Relaxed structures from a DFT study of the Si vacancy at the C core of the basal 30° Shockley partial in SiC (P63mc)

They can include metastable forms and reference structures, such as a clean host or a free molecule. Learned potentials proposed many of the starting structures, and made any amorphous part.

The defect in the dipole's cell (C448Si447, charge -2), relaxed in r2SCAN:
895
Lattice="19.1785 -20.1684 -0.681 18.2296 20.1684 0.7312 0 0 12.3107" pbc="T T T"
Si 20.815 -2.199 0.13
C 15.387 -0.338 0.065
C 17.268 -17.957 0.193
Si 20.834 -17.331 0.197
C 20.884 -15.44 0.249
C 20.899 -5.354 0.242
Si 19.104 -4.728 0.23
C 19.055 -2.835 0.156
C 24.434 -2.799 0.183
Si 15.481 -2.221 0.195
Si 26.208 -2.136 0.194
C 15.551 -15.435 0.287
Si 19.112 -14.808 0.261
C 19.139 -12.913 0.292
C 24.499 -12.923 0.312
Si 15.584 -12.289 0.328
Si 20.925 -12.289 0.292
C 15.593 -10.408 0.329
C 20.932 -10.397 0.303
Si 17.37 -9.773 0.304
Si 22.714 -9.761 0.322
C 17.366 -7.885 0.287
C 22.707 -7.86 0.316
Si 15.586 -7.264 0.304
Si 20.919 -7.243 0.284
C 15.571 -5.389 0.278
Si 13.788 -4.769 0.332
Si 24.474 -4.695 0.276
C 13.756 -2.907 0.31
C 13.805 -12.906 0.368
C 10.256 -10.394 0.434
C 26.287 -10.401 0.38
Si 12.037 -9.776 0.383
Si 28.071 -9.769 0.444
C 12.034 -7.9 0.367
Si 10.254 -7.289 0.433
Si 26.285 -7.211 0.389
C 10.248 -5.428 0.448
C 26.282 -5.298 0.357
Si 10.255 -2.352 0.408
C 28.067 -7.854 0.473
Si 8.48 -4.788 0.515
Si 29.896 -4.699 0.541
C 31.674 -5.35 0.595
C 8.479 -2.918 0.566
C 29.941 -2.801 0.603
C 3.22 -2.843 0.674
Si 5.003 -2.217 0.663
Si 31.755 -2.192 0.69
Si 8.643 0.241 0.655
C 5.061 -0.323 0.767
C 31.88 -0.297 0.837
Si 3.321 0.315 0.786
Si 35.422 0.321 0.84
Si 30.142 0.344 0.91
C 3.42 2.206 0.875
Si 7.051 2.789 0.937
C 8.838 2.118 0.988
C 30.202 2.242 1.026
Si 33.739 2.845 0.962
C 7.086 4.69 0.992
Si 5.304 5.339 0.962
Si 7.113 7.86 1.035
Si 28.479 2.971 1.142
Si 10.696 5.287 1.104
Si 32.016 5.374 1.071
C 10.688 7.211 1.114
C 12.49 4.67 1.23
C 28.49 4.826 1.164
Si 26.708 5.421 1.241
C 26.707 7.297 1.234
Si 12.472 7.844 1.189
Si 28.487 7.905 1.176
C 12.463 9.753 1.207
Si 24.927 10.401 1.234
C 24.93 12.28 1.234
Si 12.473 12.921 1.244
C 24.999 2.253 1.313
Si 12.505 2.757 1.302
C 17.862 4.723 1.344
C 23.182 4.753 1.318
Si 16.066 5.336 1.304
Si 21.401 5.371 1.336
C 16.05 7.24 1.269
C 21.384 7.264 1.305
Si 17.823 7.87 1.295
Si 23.152 7.897 1.284
C 17.817 9.763 1.288
C 23.15 9.776 1.269
Si 14.247 10.385 1.254
Si 19.595 10.398 1.292
C 14.253 12.29 1.279
C 19.604 12.292 1.303
Si 17.828 12.914 1.309
Si 23.162 12.911 1.277
C 17.854 14.805 1.342
C 23.176 14.793 1.311
Si 16.083 15.437 1.339
Si 21.414 15.433 1.344
Si 25.073 0.353 1.434
C 14.33 2.178 1.397
C 19.704 2.215 1.418
Si 17.906 2.83 1.408
Si 23.221 2.865 1.367
C 16.133 17.334 1.402
Si 17.925 17.964 1.421
C 23.345 -0.297 1.521
Si 19.802 0.319 1.526
C 18.002 19.86 1.499
C 18.061 -0.323 1.562
Si 14.431 0.28 1.572
C 19.928 -17.958 1.722
Si 18.166 -17.328 1.74
C 16.401 -2.851 1.734
C 21.733 -2.823 1.692
Si 18.148 -2.209 1.683
Si 23.5 -2.181 1.686
C 12.649 -0.364 1.692
C 18.213 -15.439 1.794
Si 16.445 -14.805 1.826
Si 21.792 -14.814 1.797
C 21.817 -12.914 1.828
Si 18.251 -12.29 1.836
Si 23.607 -12.293 1.849
C 18.26 -10.403 1.842
Si 20.039 -9.767 1.839
C 20.032 -7.872 1.825
Si 18.248 -7.252 1.818
C 18.229 -5.367 1.782
C 23.583 -5.333 1.818
Si 16.441 -4.738 1.796
Si 21.782 -4.717 1.774
C 27.208 -2.72 1.814
Si 12.834 -2.239 1.821
C 16.47 -12.914 1.857
Si 12.923 -12.275 1.918
C 12.928 -10.402 1.913
C 23.609 -10.394 1.867
Si 14.703 -9.773 1.872
Si 25.394 -9.759 1.91
C 14.698 -7.888 1.853
C 25.388 -7.846 1.917
Si 12.915 -7.272 1.895
Si 23.598 -7.229 1.859
C 12.898 -5.399 1.886
Si 27.192 -4.654 1.902
Si 9.364 -9.775 1.984
C 9.362 -7.904 1.978
Si 7.591 -7.276 2.036
Si 28.966 -7.224 2.029
C 28.977 -5.316 2.049
Si 11.121 -4.771 1.971
C 11.077 -2.865 2.001
C 7.597 -5.405 2.065
Si 5.841 -4.748 2.119
Si 7.664 -2.259 2.143
Si 29.052 -2.159 2.143
Si 32.583 -4.723 2.158
C 5.872 -2.856 2.181
C 32.633 -2.825 2.228
Si 2.351 -2.207 2.224
C 7.795 -0.367 2.239
Si 34.433 -2.202 2.268
C 2.415 -0.312 2.303
Si 0.666 0.32 2.321
Si 6.015 0.289 2.298
Si 27.635 0.55 2.346
C 34.521 -0.306 2.368
Si 32.763 0.329 2.403
C 6.117 2.179 2.446
Si 4.343 2.822 2.431
C 29.274 -0.293 2.455
C 32.844 2.219 2.497
C 4.39 4.717 2.486
Si 9.78 2.723 2.607
Si 31.092 2.861 2.567
C 9.787 4.648 2.615
C 31.124 4.749 2.616
Si 8.002 5.308 2.553
C 8.006 7.225 2.58
Si 9.794 7.847 2.643
C 27.62 2.369 2.705
Si 29.369 5.419 2.696
C 13.373 7.229 2.742
C 29.376 7.294 2.707
C 9.786 9.758 2.672
Si 11.569 10.391 2.736
Si 25.85 2.918 2.823
C 15.188 4.71 2.845
C 25.827 4.791 2.797
Si 13.388 5.319 2.769
Si 24.052 5.397 2.842
C 18.721 7.254 2.84
C 24.042 7.282 2.82
Si 15.151 7.859 2.796
Si 20.491 7.883 2.841
Si 25.816 7.904 2.78
C 15.143 9.758 2.798
C 20.486 9.77 2.829
C 25.814 9.776 2.765
Si 16.924 10.391 2.824
Si 22.262 10.403 2.812
C 11.569 12.302 2.767
C 16.933 12.291 2.842
C 22.269 12.291 2.818
Si 15.153 12.913 2.828
Si 20.497 12.915 2.843
C 11.601 2.133 2.864
C 22.357 2.231 2.925
Si 15.227 2.814 2.922
Si 20.573 2.846 2.943
C 20.527 4.736 2.885
Si 18.74 5.357 2.876
C 15.18 14.808 2.862
C 20.519 14.802 2.877
Si 18.752 15.436 2.891
C 26.055 -0.246 2.988
Si 22.446 0.336 3.04
C 17.036 2.204 2.959
C 18.796 17.33 2.95
C 15.405 -0.337 3.114
C 20.706 -0.311 3.083
Si 17.145 0.307 3.073
C 19.056 -2.835 3.236
Si 20.814 -2.198 3.209
C 17.268 -17.957 3.27
Si 20.836 -17.332 3.272
C 20.885 -15.441 3.326
Si 19.113 -14.809 3.338
C 20.899 -5.354 3.321
Si 19.104 -4.727 3.308
C 24.45 -2.786 3.259
Si 15.491 -2.222 3.259
Si 26.236 -2.117 3.278
Si 11.794 0.248 3.276
C 15.551 -15.435 3.364
C 13.806 -12.906 3.446
C 19.139 -12.914 3.37
C 24.497 -12.921 3.389
Si 15.585 -12.288 3.404
Si 20.925 -12.289 3.369
C 15.593 -10.407 3.405
C 20.932 -10.398 3.38
Si 17.369 -9.771 3.382
Si 22.714 -9.762 3.4
C 12.034 -7.899 3.446
C 17.364 -7.881 3.363
C 22.706 -7.861 3.394
Si 15.583 -7.259 3.381
Si 20.918 -7.243 3.362
C 15.566 -5.38 3.352
C 26.284 -5.297 3.432
Si 13.784 -4.755 3.398
Si 24.48 -4.689 3.354
C 13.748 -2.872 3.351
C 10.256 -10.392 3.514
C 26.287 -10.4 3.457
Si 12.037 -9.775 3.46
Si 28.071 -9.768 3.522
C 28.067 -7.853 3.55
Si 10.254 -7.287 3.503
Si 26.286 -7.21 3.465
C 10.249 -5.423 3.518
Si 8.481 -4.788 3.603
Si 29.895 -4.7 3.624
Si 10.237 -2.318 3.629
C 31.673 -5.35 3.673
C 8.476 -2.919 3.67
C 3.22 -2.843 3.748
C 29.937 -2.803 3.693
Si 5.003 -2.218 3.736
Si 31.749 -2.188 3.774
C 5.074 -0.324 3.812
Si 3.328 0.314 3.845
C 31.86 -0.293 3.934
Si 8.592 0.263 3.864
Si 35.424 0.321 3.919
C 3.422 2.205 3.95
Si 30.102 0.352 4.005
Si 7.037 2.803 4.021
Si 33.739 2.846 4.04
Si 5.3 5.344 4.041
C 8.807 2.142 4.077
C 30.204 2.24 4.11
C 7.079 4.699 4.071
Si 32.017 5.374 4.149
Si 7.112 7.861 4.114
C 10.216 -0.505 4.167
Si 28.473 2.928 4.229
C 28.485 4.802 4.246
Si 10.699 5.296 4.183
C 10.689 7.217 4.19
C 12.503 4.696 4.301
Si 26.71 5.415 4.319
C 16.052 7.246 4.346
C 26.708 7.294 4.312
Si 12.474 7.852 4.266
Si 28.486 7.907 4.255
C 12.464 9.757 4.283
C 23.149 9.777 4.346
Si 14.248 10.387 4.332
Si 24.927 10.401 4.312
C 24.93 12.281 4.313
Si 12.473 12.921 4.322
C 24.998 2.262 4.388
Si 12.531 2.797 4.391
Si 23.221 2.866 4.443
C 17.864 4.725 4.421
C 23.181 4.754 4.396
Si 16.071 5.344 4.385
Si 21.4 5.372 4.413
C 21.383 7.265 4.383
Si 17.825 7.873 4.372
Si 23.151 7.897 4.361
C 17.818 9.765 4.366
Si 19.596 10.398 4.37
C 14.254 12.292 4.356
C 19.605 12.293 4.381
Si 17.829 12.914 4.387
Si 23.161 12.911 4.355
C 17.855 14.805 4.42
C 23.176 14.793 4.387
Si 16.084 15.437 4.417
Si 21.414 15.433 4.421
Si 25.112 0.37 4.495
C 14.358 2.194 4.47
C 19.706 2.216 4.496
Si 17.911 2.833 4.489
C 16.134 17.333 4.479
Si 17.925 17.964 4.5
C 18.056 -0.32 4.638
C 23.365 -0.288 4.583
Si 14.537 0.297 4.645
Si 19.8 0.32 4.603
C 18.002 19.859 4.58
C 12.845 -0.359 4.726
C 19.932 -17.959 4.8
Si 18.168 -17.33 4.818
C 16.39 -2.844 4.812
C 21.737 -2.819 4.767
Si 18.144 -2.207 4.76
Si 23.505 -2.173 4.759
C 18.214 -15.44 4.872
Si 16.446 -14.805 4.904
Si 21.789 -14.81 4.875
C 16.47 -12.913 4.935
C 21.815 -12.912 4.906
Si 18.251 -12.289 4.914
Si 23.606 -12.292 4.927
C 18.259 -10.402 4.92
C 23.609 -10.394 4.945
Si 14.707 -9.775 4.949
Si 20.038 -9.767 4.916
C 14.706 -7.895 4.93
C 20.031 -7.872 4.903
Si 18.246 -7.25 4.896
Si 23.598 -7.229 4.935
C 18.225 -5.365 4.86
C 23.584 -5.333 4.892
Si 16.436 -4.733 4.876
Si 21.784 -4.715 4.851
C 27.199 -2.73 4.896
Si 12.881 -2.245 4.901
Si 12.924 -12.274 4.995
C 12.929 -10.399 4.991
Si 25.394 -9.758 4.987
C 25.389 -7.844 4.994
Si 12.931 -7.281 4.972
C 12.93 -5.418 4.96
Si 11.159 -4.827 5.042
Si 27.189 -4.657 4.98
Si 9.366 -9.768 5.063
C 9.366 -7.891 5.058
Si 7.591 -7.273 5.115
Si 28.966 -7.226 5.108
C 7.594 -5.403 5.145
C 28.974 -5.32 5.127
C 11.172 -3.001 5.056
Si 5.835 -4.751 5.198
Si 32.584 -4.724 5.235
Si 7.613 -2.244 5.224
Si 29.023 -2.148 5.222
C 5.848 -2.866 5.259
C 32.638 -2.828 5.303
Si 2.36 -2.207 5.303
Si 34.435 -2.202 5.345
C 7.618 -0.353 5.324
C 2.438 -0.312 5.382
C 34.527 -0.306 5.443
Si 0.677 0.318 5.4
Si 5.935 0.307 5.385
C 29.162 -0.262 5.515
Si 32.774 0.33 5.472
C 6.096 2.194 5.524
Si 4.335 2.833 5.51
C 32.848 2.22 5.574
Si 31.096 2.863 5.641
C 4.384 4.724 5.564
Si 8.004 5.312 5.631
Si 9.804 2.743 5.675
C 9.793 4.662 5.688
C 31.126 4.75 5.693
C 8.005 7.228 5.658
Si 9.794 7.85 5.722
C 9.786 9.76 5.749
C 27.591 2.373 5.778
Si 29.371 5.421 5.765
C 13.376 7.243 5.817
C 29.377 7.295 5.782
C 25.816 9.779 5.842
Si 11.57 10.391 5.815
C 11.57 12.302 5.845
C 10.253 -0.497 5.907
C 11.636 2.173 5.905
Si 25.836 2.929 5.898
C 15.191 4.721 5.924
C 25.821 4.798 5.877
Si 13.392 5.337 5.852
Si 24.048 5.401 5.92
C 18.72 7.255 5.919
C 24.041 7.284 5.898
Si 15.153 7.865 5.874
Si 20.491 7.883 5.92
Si 25.817 7.906 5.856
C 15.145 9.762 5.877
C 20.486 9.771 5.907
Si 16.925 10.393 5.903
Si 22.262 10.404 5.891
C 16.933 12.292 5.92
C 22.27 12.293 5.897
Si 15.154 12.913 5.906
Si 20.498 12.916 5.922
C 15.18 14.807 5.94
C 25.949 -0.284 6.045
C 17.042 2.21 6.039
C 22.36 2.231 6.003
Si 15.23 2.826 6.01
Si 20.574 2.846 6.022
C 20.527 4.736 5.963
Si 18.74 5.357 5.956
C 20.52 14.804 5.955
Si 18.754 15.437 5.97
C 18.8 17.332 6.029
Si 22.456 0.336 6.11
Si 27.59 0.554 6.141
C 15.432 -0.323 6.209
C 20.71 -0.31 6.16
Si 11.883 0.294 6.198
Si 17.159 0.314 6.165
C 17.268 -17.957 6.348
C 19.056 -2.833 6.312
C 24.434 -2.799 6.338
Si 15.492 -2.208 6.35
Si 20.816 -2.197 6.285
Si 20.837 -17.332 6.352
C 15.551 -15.436 6.442
C 20.885 -15.441 6.405
Si 19.113 -14.809 6.416
C 19.14 -12.914 6.447
Si 20.925 -12.289 6.447
C 17.363 -7.88 6.442
Si 20.918 -7.242 6.439
C 15.564 -5.376 6.433
C 20.899 -5.353 6.397
Si 19.104 -4.726 6.385
Si 24.474 -4.695 6.432
Si 26.208 -2.136 6.35
C 13.805 -12.905 6.523
C 24.497 -12.922 6.467
Si 15.584 -12.287 6.483
C 15.593 -10.405 6.484
C 20.932 -10.397 6.458
C 26.286 -10.397 6.534
Si 12.037 -9.771 6.538
Si 17.369 -9.77 6.46
Si 22.714 -9.761 6.477
C 12.034 -7.892 6.522
C 22.707 -7.859 6.471
Si 15.582 -7.256 6.459
Si 26.286 -7.211 6.544
C 26.282 -5.298 6.512
Si 13.783 -4.739 6.482
C 13.747 -2.856 6.451
Si 10.266 -2.288 6.529
C 10.258 -10.392 6.59
Si 28.071 -9.768 6.601
C 28.067 -7.853 6.628
Si 10.257 -7.274 6.59
C 10.256 -5.403 6.603
Si 8.488 -4.772 6.671
Si 29.896 -4.699 6.697
C 8.498 -2.897 6.715
C 31.674 -5.35 6.75
C 3.226 -2.842 6.832
C 29.941 -2.801 6.758
Si 5.011 -2.216 6.823
Si 31.754 -2.192 6.845
Si 8.69 0.263 6.769
C 5.083 -0.323 6.924
Si 3.334 0.314 6.944
C 31.88 -0.297 6.993
Si 35.422 0.321 6.995
C 3.425 2.205 7.031
Si 30.142 0.344 7.066
C 8.836 2.131 7.127
Si 7.057 2.793 7.088
Si 33.739 2.845 7.118
C 7.083 4.695 7.145
Si 5.304 5.34 7.117
C 30.201 2.242 7.181
Si 32.017 5.375 7.227
Si 7.11 7.865 7.191
Si 28.479 2.972 7.297
C 28.49 4.827 7.32
Si 10.698 5.299 7.268
C 10.687 7.222 7.268
Si 12.472 7.848 7.348
Si 28.487 7.906 7.332
C 12.505 4.717 7.365
Si 26.708 5.421 7.396
C 16.05 7.246 7.427
C 26.708 7.297 7.389
Si 23.152 7.897 7.439
C 12.465 9.756 7.363
C 17.818 9.765 7.444
C 23.15 9.777 7.424
Si 14.248 10.387 7.41
Si 19.596 10.398 7.447
Si 24.927 10.402 7.39
C 14.254 12.292 7.434
C 24.93 12.281 7.39
Si 12.473 12.921 7.4
Si 23.162 12.913 7.434
C 14.347 2.211 7.545
C 24.998 2.253 7.469
Si 12.5 2.8 7.481
Si 23.22 2.865 7.524
C 17.863 4.726 7.502
C 23.181 4.753 7.474
Si 16.067 5.344 7.469
Si 21.4 5.371 7.492
C 21.383 7.265 7.461
Si 17.823 7.873 7.452
C 19.604 12.293 7.459
Si 17.829 12.914 7.465
C 17.854 14.805 7.498
C 23.178 14.795 7.469
Si 16.083 15.437 7.495
Si 21.416 15.434 7.501
Si 25.072 0.353 7.59
C 19.706 2.216 7.576
Si 17.909 2.834 7.572
C 16.133 17.334 7.557
Si 17.925 17.964 7.577
C 12.798 -0.354 7.662
C 18.061 -0.32 7.723
C 23.344 -0.296 7.678
Si 14.478 0.319 7.719
Si 19.802 0.32 7.685
C 18.001 19.859 7.656
C 21.732 -2.822 7.848
Si 18.147 -2.207 7.839
Si 23.5 -2.18 7.842
C 19.929 -17.958 7.877
Si 18.167 -17.329 7.896
C 18.214 -15.44 7.95
C 18.228 -5.366 7.937
Si 21.782 -4.716 7.93
C 16.399 -2.848 7.888
Si 16.446 -14.805 7.981
Si 21.794 -14.815 7.953
C 16.47 -12.914 8.012
C 21.817 -12.915 7.983
Si 18.251 -12.289 7.991
Si 23.606 -12.292 8.004
C 18.26 -10.403 7.997
C 23.609 -10.393 8.022
Si 14.702 -9.768 8.027
Si 20.039 -9.766 7.994
C 14.695 -7.881 8.007
C 20.032 -7.872 7.98
Si 12.913 -7.257 8.048
Si 18.247 -7.25 7.974
Si 23.598 -7.229 8.015
C 12.895 -5.376 8.035
C 23.583 -5.333 7.973
Si 16.44 -4.735 7.952
C 27.208 -2.72 7.97
Si 12.831 -2.164 8.009
Si 12.923 -12.274 8.073
C 12.928 -10.4 8.067
Si 9.365 -9.771 8.138
Si 25.394 -9.758 8.066
C 9.364 -7.898 8.13
C 25.388 -7.845 8.073
Si 11.122 -4.725 8.128
Si 27.192 -4.654 8.057
Si 7.593 -7.269 8.189
Si 28.966 -7.225 8.186
C 7.604 -5.397 8.217
C 28.977 -5.317 8.204
C 11.075 -2.789 8.153
Si 5.849 -4.741 8.275
Si 32.583 -4.723 8.314
C 5.89 -2.849 8.336
Si 7.694 -2.247 8.305
Si 29.052 -2.16 8.298
C 32.633 -2.825 8.383
Si 2.354 -2.207 8.38
Si 34.433 -2.202 8.423
C 7.863 -0.356 8.389
C 2.42 -0.312 8.456
C 34.52 -0.306 8.523
Si 0.67 0.319 8.476
Si 6.052 0.292 8.454
Si 27.635 0.55 8.502
C 29.274 -0.293 8.61
Si 32.762 0.329 8.558
C 6.128 2.181 8.6
Si 4.351 2.821 8.586
C 4.392 4.716 8.641
C 32.844 2.219 8.652
Si 9.818 2.725 8.744
Si 31.092 2.861 8.722
Si 8 5.321 8.707
C 7.998 7.236 8.734
C 9.765 4.673 8.763
C 31.124 4.749 8.771
Si 9.791 7.846 8.8
C 9.786 9.759 8.829
C 11.57 2.26 8.926
C 27.62 2.369 8.86
Si 13.379 5.313 8.934
Si 29.369 5.419 8.851
C 13.372 7.23 8.902
C 29.376 7.294 8.862
Si 25.817 7.905 8.935
C 25.816 9.777 8.92
Si 11.569 10.389 8.894
C 11.57 12.301 8.923
Si 25.85 2.918 8.979
C 15.186 4.711 9.006
C 20.526 4.736 9.042
C 25.827 4.791 8.953
Si 18.738 5.357 9.035
Si 24.052 5.397 8.998
C 18.72 7.255 8.998
C 24.043 7.282 8.976
Si 15.148 7.859 8.955
Si 20.49 7.883 8.997
C 15.143 9.758 8.955
C 20.486 9.771 8.985
Si 16.924 10.391 8.98
Si 22.262 10.404 8.968
C 16.932 12.291 8.997
C 22.269 12.292 8.974
Si 15.153 12.913 8.984
Si 20.497 12.916 8.999
C 15.179 14.808 9.017
C 20.519 14.803 9.032
Si 18.753 15.436 9.047
C 26.055 -0.247 9.143
C 17.033 2.204 9.117
C 22.356 2.23 9.081
Si 15.216 2.811 9.087
Si 20.571 2.846 9.101
C 18.798 17.331 9.106
C 20.701 -0.311 9.243
Si 17.133 0.306 9.24
Si 22.443 0.335 9.198
C 15.399 -0.34 9.269
C 17.268 -17.957 9.425
Si 20.838 -17.332 9.427
C 19.053 -2.835 9.393
C 24.45 -2.786 9.414
Si 15.482 -2.219 9.415
Si 20.812 -2.198 9.366
Si 26.236 -2.117 9.434
C 15.551 -15.435 9.519
C 20.886 -15.441 9.482
Si 19.113 -14.809 9.493
C 19.14 -12.914 9.525
C 24.495 -12.919 9.545
Si 20.925 -12.289 9.524
C 20.932 -10.398 9.535
Si 17.369 -9.771 9.536
C 17.364 -7.882 9.518
C 22.706 -7.861 9.549
Si 15.583 -7.259 9.536
Si 20.918 -7.243 9.517
C 15.567 -5.382 9.507
C 20.898 -5.353 9.476
Si 19.103 -4.727 9.464
Si 24.479 -4.689 9.509
C 13.748 -2.878 9.506
C 13.806 -12.905 9.6
Si 15.585 -12.288 9.559
C 15.593 -10.406 9.558
C 26.286 -10.398 9.614
Si 12.037 -9.772 9.613
Si 22.714 -9.762 9.555
C 12.035 -7.896 9.597
Si 26.286 -7.211 9.621
C 26.284 -5.298 9.588
Si 13.785 -4.75 9.551
C 10.257 -10.391 9.667
Si 28.071 -9.769 9.678
C 28.067 -7.853 9.706
Si 10.257 -7.28 9.652
C 10.254 -5.415 9.666
C 31.673 -5.35 9.828
Si 8.489 -4.777 9.759
Si 29.895 -4.701 9.779
C 8.495 -2.912 9.829
C 29.937 -2.803 9.848
Si 10.276 -2.275 9.835
C 3.225 -2.841 9.902
Si 5.011 -2.215 9.89
Si 31.749 -2.188 9.93
C 5.084 -0.321 9.96
Si 3.334 0.314 9.996
C 31.86 -0.293 10.089
Si 8.625 0.298 10.051
Si 35.424 0.321 10.073
C 3.426 2.205 10.104
Si 30.102 0.352 10.161
C 8.818 2.163 10.229
Si 7.047 2.809 10.175
Si 33.739 2.846 10.195
C 7.076 4.704 10.226
Si 5.301 5.345 10.197
C 30.204 2.24 10.265
Si 10.7 5.278 10.329
Si 32.018 5.375 10.304
C 10.687 7.211 10.346
Si 7.11 7.863 10.269
Si 28.473 2.928 10.384
C 28.485 4.802 10.401
Si 12.47 7.843 10.426
Si 28.486 7.908 10.409
C 12.464 9.753 10.441
C 24.998 2.262 10.543
Si 12.477 2.689 10.469
C 12.493 4.66 10.458
Si 16.064 5.337 10.544
Si 26.711 5.416 10.474
C 16.05 7.242 10.505
C 21.383 7.265 10.538
C 26.709 7.294 10.467
Si 17.822 7.871 10.53
Si 23.152 7.897 10.516
C 17.817 9.764 10.521
C 23.15 9.777 10.501
Si 14.247 10.385 10.488
Si 19.595 10.398 10.525
Si 24.927 10.403 10.466
C 14.253 12.29 10.512
C 19.604 12.292 10.536
C 24.931 12.282 10.465
Si 12.473 12.921 10.477
Si 17.828 12.914 10.542
Si 23.162 12.913 10.509
C 23.178 14.796 10.54
C 10.078 -0.609 10.629
C 14.328 2.16 10.614
Si 17.903 2.829 10.648
Si 23.221 2.866 10.598
C 17.861 4.723 10.58
C 23.181 4.754 10.551
Si 21.401 5.372 10.569
C 17.854 14.805 10.575
Si 16.083 15.437 10.572
Si 21.416 15.435 10.575
C 16.134 17.333 10.634
C 23.365 -0.288 10.738
Si 25.112 0.37 10.65
C 19.701 2.215 10.654
Si 17.925 17.964 10.654
C 18.002 19.859 10.733
C 18.042 -0.323 10.802
Si 14.433 0.253 10.772
Si 19.789 0.318 10.763
C 21.737 -2.82 10.922
Si 18.137 -2.209 10.917
Si 23.505 -2.173 10.914
C 19.932 -17.959 10.954
Si 18.168 -17.33 10.973
C 18.214 -15.44 11.027
Si 21.789 -14.809 11.031
C 18.225 -5.367 11.015
C 23.584 -5.333 11.047
Si 16.435 -4.737 11.031
Si 21.784 -4.715 11.006
C 16.386 -2.848 10.968
C 12.825 -0.485 10.971
Si 16.446 -14.806 11.058
C 16.469 -12.914 11.09
C 21.814 -12.911 11.062
Si 12.924 -12.274 11.15
Si 18.251 -12.29 11.069
Si 23.605 -12.293 11.083
C 12.929 -10.4 11.145
C 18.26 -10.404 11.074
C 23.609 -10.394 11.101
Si 14.708 -9.778 11.104
Si 20.038 -9.767 11.071
Si 25.394 -9.758 11.144
C 14.709 -7.901 11.085
C 20.031 -7.872 11.058
Si 12.933 -7.287 11.125
Si 18.246 -7.252 11.051
Si 23.598 -7.229 11.091
C 12.934 -5.432 11.114
Si 27.189 -4.658 11.135
C 27.199 -2.73 11.051
Si 12.878 -2.268 11.074
Si 9.366 -9.769 11.215
C 9.367 -7.893 11.207
C 25.388 -7.844 11.15
Si 11.159 -4.846 11.202
C 11.176 -3.039 11.241
Si 7.592 -7.274 11.267
Si 28.966 -7.226 11.263
C 7.593 -5.406 11.295
C 28.974 -5.321 11.283
Si 5.837 -4.748 11.351
Si 32.585 -4.725 11.39
C 5.851 -2.864 11.415
Si 7.62 -2.235 11.375
Si 29.023 -2.148 11.377
C 32.638 -2.828 11.458
Si 2.359 -2.207 11.456
Si 34.435 -2.202 11.499
C 2.437 -0.311 11.531
C 7.595 -0.339 11.494
Si 5.921 0.314 11.542
C 34.527 -0.306 11.597
Si 0.677 0.318 11.552
Si 32.774 0.33 11.627
C 29.163 -0.262 11.671
C 6.096 2.2 11.679
C 32.848 2.22 11.729
Si 4.335 2.836 11.666
C 4.383 4.726 11.72
Si 9.804 2.725 11.826
Si 31.096 2.863 11.796
C 9.792 4.649 11.847
C 31.126 4.75 11.848
Si 8.006 5.307 11.784
C 8.005 7.225 11.812
C 27.591 2.373 11.933
Si 29.37 5.421 11.92
C 29.377 7.295 11.936
Si 9.794 7.843 11.875
C 9.786 9.756 11.906
C 25.821 4.798 12.032
Si 13.376 5.298 11.998
C 13.37 7.22 11.979
Si 15.146 7.855 12.031
Si 25.817 7.906 12.011
C 15.142 9.755 12.032
C 25.816 9.779 11.997
Si 11.569 10.389 11.97
Si 22.262 10.404 12.045
C 11.569 12.301 12.001
C 11.617 2.119 12.066
Si 15.204 2.794 12.146
Si 25.836 2.929 12.053
C 15.181 4.698 12.08
C 20.527 4.735 12.118
Si 18.74 5.356 12.11
Si 24.049 5.401 12.075
C 18.721 7.254 12.074
C 24.041 7.284 12.053
Si 20.491 7.883 12.075
C 20.486 9.77 12.062
Si 16.923 10.39 12.058
C 16.932 12.289 12.075
C 22.27 12.293 12.051
Si 15.153 12.912 12.061
Si 20.498 12.916 12.076
C 15.18 14.806 12.095
C 20.521 14.803 12.109
Si 18.754 15.437 12.124
C 10.187 -0.563 12.195
C 25.949 -0.284 12.199
C 17.025 2.201 12.195
C 22.36 2.23 12.158
Si 20.573 2.845 12.177
C 18.8 17.332 12.183
C 20.709 -0.312 12.314
Si 11.845 0.215 12.293
Si 17.124 0.304 12.325
Si 22.455 0.335 12.264
Si 27.59 0.554 12.296
